Relaxed surfaces of FeSn (P6/mmm)

Miller indices refer to the conventional cell with roughly a = 5.3 Å, c = 4.5 Å. A slab's termination, or an adsorbate's site, needn't be the most stable one. Unless it was free, the lattice is the bulk crystal's, which may come from another functional.

A (0001) slab (9 Fe and 9 Sn atoms, net moment 22.2 μB), relaxed in r2SCAN with the first 6 atoms held:
18
Lattice="5.31 0 0 -2.655 4.5986 0 0 0 25.5666" pbc="T T F"
Sn 2.655 1.533 11.655
Sn 0 3.066 11.655
Sn 0 0 13.912
Fe 2.655 0 13.912
Fe -1.328 2.299 13.912
Fe 1.328 2.299 13.912
Sn 2.655 1.533 7.062
Sn 0 3.066 7.062
Sn 0 0 9.327
Fe 2.655 0 9.394
Fe -1.328 2.299 9.394
Fe 1.328 2.299 9.394
Sn 2.655 1.533 16.187
Sn 0 3.066 16.187
Fe 2.655 0 18.427
Fe -1.328 2.299 18.427
Fe 1.328 2.299 18.427
Sn 0 0 18.886

A (0001) slab (18 Fe and 18 Sn atoms, net moment 43.6 μB), relaxed in r2SCAN:
36
Lattice="5.31 0 0 0 9.1972 0 0 0 27.8239" pbc="T T F"
Sn 2.655 1.415 7.124
Sn 0 3.183 7.124
Sn 2.655 4.609 9.089
Sn 0 9.186 9.089
Fe 1.328 2.299 9.41
Fe 3.983 2.299 9.41
Fe 0 4.617 9.415
Fe 1.328 6.898 9.39
Fe 3.983 6.898 9.39
Fe 2.655 9.179 9.415
Sn 2.655 1.533 11.646
Sn 0 3.065 11.646
Sn 0 6.133 11.652
Sn 2.655 7.663 11.652
Sn 0 0 13.912
Fe 2.655 0 13.912
Fe 1.328 2.299 13.908
Fe 3.983 2.299 13.908
Fe 0 4.599 13.912
Sn 2.655 4.599 13.912
Fe 1.328 6.898 13.916
Fe 3.983 6.898 13.916
Sn 2.655 1.534 16.172
Sn 0 3.064 16.172
Sn 0 6.132 16.178
Sn 2.655 7.664 16.178
Fe 2.655 0.019 18.409
Fe 1.328 2.299 18.434
Fe 3.983 2.299 18.434
Fe 0 4.58 18.409
Fe 1.328 6.898 18.414
Fe 3.983 6.898 18.414
Sn 0 0.011 18.735
Sn 2.655 4.588 18.735
Sn 0 6.014 20.7
Sn 2.655 7.782 20.7

A (10-10) slab (18 Fe and 18 Sn atoms, net moment 43.5 μB), relaxed in r2SCAN:
36
Lattice="5.31 0 0 0 9.0293 0 0 0 28.0759" pbc="T T F"
Sn 0 0 7.082
Fe 2.655 0 7.418
Sn 2.655 2.344 8.489
Sn 2.655 6.685 8.489
Fe 1.336 0 9.467
Fe 3.974 0 9.467
Fe 1.311 4.515 9.541
Fe 3.999 4.515 9.541
Sn 0 2.258 10.101
Sn 0 6.771 10.101
Fe 0 0 11.736
Sn 2.655 0 11.72
Fe 0 4.515 11.726
Sn 2.655 4.515 11.797
Sn 0 2.259 13.245
Sn 0 6.771 13.245
Fe 1.339 0 14.009
Fe 3.971 0 14.009
Fe 1.316 4.515 14.067
Fe 3.994 4.515 14.067
Sn 2.655 2.256 14.83
Sn 2.655 6.773 14.83
Sn 0 0 16.278
Fe 2.655 0 16.35
Fe 2.655 4.515 16.34
Sn 0 4.515 16.356
Sn 2.655 2.257 17.975
Sn 2.655 6.773 17.975
Fe 1.344 0 18.535
Fe 3.966 0 18.535
Fe 1.319 4.515 18.609
Fe 3.991 4.515 18.609
Sn 0 2.171 19.587
Sn 0 6.859 19.587
Fe 0 4.515 20.658
Sn 2.655 4.515 20.993

A (20-21) slab (15 Fe and 15 Sn atoms, net moment 37.8 μB), relaxed in r2SCAN:
30
Lattice="5.31 0 0 2.655 10.1329 0 0 0 23.1585" pbc="T T F"
Sn 5.31 8.808 7.06
Sn 2.655 6.089 7.349
Fe 1.409 0.998 7.586
Fe 3.901 0.998 7.586
Sn 5.31 3.448 7.598
Fe 5.31 6.086 7.634
Sn 2.655 2.779 9.133
Fe 3.999 5.085 9.529
Fe 6.622 5.085 9.529
Sn 2.655 10.029 9.491
Fe 2.655 0.037 9.552
Sn 5.31 7.468 9.859
Sn 2.655 6.719 11.246
Fe 2.655 4.023 11.579
Sn 5.31 4.023 11.579
Fe 3.983 9.089 11.579
Fe 6.638 9.089 11.579
Sn 2.655 1.327 11.912
Sn 5.31 0.577 13.3
Fe 1.311 2.961 13.629
Fe 3.999 2.961 13.629
Fe 2.655 8.009 13.607
Sn 5.31 8.149 13.667
Sn 2.655 5.267 14.026
Fe 5.31 1.96 15.525
Sn 5.31 4.598 15.56
Fe 3.901 7.048 15.573
Fe 6.719 7.048 15.573
Sn 2.655 1.957 15.809
Sn 2.655 9.37 16.098

A (30-31) slab (48 Fe and 48 Sn atoms, net moment 119 μB), relaxed in r2SCAN:
96
Lattice="5.31 0 0 0 28.6066 0 0 0 25.8919" pbc="T T F"
Sn 0 28.559 7
Fe 2.655 28.409 7.299
Sn 2.655 25.859 7.671
Sn 2.655 6.887 7.804
Sn 0 11.643 7.843
Sn 0 21.149 7.84
Fe 1.407 9.231 8.005
Fe 3.903 9.231 8.005
Fe 1.247 23.5 8.027
Fe 4.063 23.5 8.027
Sn 0 4.288 8.45
Sn 2.655 18.538 8.488
Fe 2.655 4.357 8.755
Fe 0 18.589 8.781
Sn 2.655 1.752 9.026
Sn 0 15.986 9.089
Sn 2.655 11.235 9.25
Sn 0 25.507 9.266
Fe 1.328 27.866 9.283
Fe 3.982 27.866 9.283
Fe 1.333 13.559 9.377
Fe 3.977 13.559 9.377
Sn 0 8.389 10.02
Fe 2.655 8.576 10.121
Sn 2.655 22.729 10.089
Fe 0 22.855 10.113
Sn 2.655 15.52 10.636
Sn 0 1.194 10.66
Fe 1.331 3.56 10.75
Fe 3.979 3.56 10.75
Sn 2.655 5.963 10.787
Fe 1.316 17.865 10.793
Fe 3.994 17.865 10.793
Sn 0 20.249 10.815
Sn 2.655 27.124 11.426
Sn 0 12.839 11.515
Fe 2.655 12.862 11.468
Fe 0 27.151 11.454
Fe 1.314 7.817 12.248
Fe 3.996 7.817 12.248
Sn 2.655 10.216 12.199
Sn 0 24.505 12.208
Sn 0 5.406 12.265
Sn 2.655 19.714 12.282
Fe 1.332 22.101 12.299
Fe 3.978 22.101 12.299
Fe 0 2.8 12.93
Sn 2.655 2.81 12.934
Sn 0 17.086 12.958
Fe 2.655 17.096 12.962
Sn 0 0.182 13.61
Fe 1.341 12.08 13.644
Fe 3.969 12.08 13.644
Sn 2.655 14.49 13.627
Fe 1.323 26.402 13.593
Fe 3.987 26.402 13.593
Sn 0 9.68 13.693
Sn 2.655 23.998 13.684
Fe 0 7.034 14.424
Sn 2.655 7.057 14.377
Fe 2.655 21.352 14.438
Sn 0 21.379 14.466
Fe 1.339 2.031 15.099
Fe 3.971 2.031 15.099
Sn 0 13.933 15.105
Fe 1.324 16.336 15.142
Fe 3.986 16.336 15.142
Sn 2.655 28.253 15.077
Sn 2.655 18.702 15.232
Sn 0 4.376 15.256
Fe 0 11.32 15.771
Fe 2.655 25.647 15.779
Sn 0 25.773 15.803
Sn 2.655 11.507 15.872
Fe 1.322 6.337 16.515
Fe 3.988 6.337 16.515
Sn 0 8.661 16.642
Fe 1.327 20.637 16.609
Fe 3.983 20.637 16.609
Sn 2.655 22.996 16.626
Sn 2.655 3.91 16.803
Sn 0 18.145 16.866
Fe 2.655 1.307 17.111
Fe 0 15.539 17.136
Sn 0 1.358 17.404
Sn 2.655 15.608 17.442
Fe 1.248 10.665 17.887
Fe 4.062 10.665 17.887
Fe 1.408 25.003 17.865
Fe 3.902 25.003 17.865
Sn 2.655 8.253 18.049
Sn 0 13.01 18.088
Sn 2.655 27.354 18.052
Sn 0 22.643 18.221
Fe 0 20.093 18.593
Sn 2.655 19.944 18.892
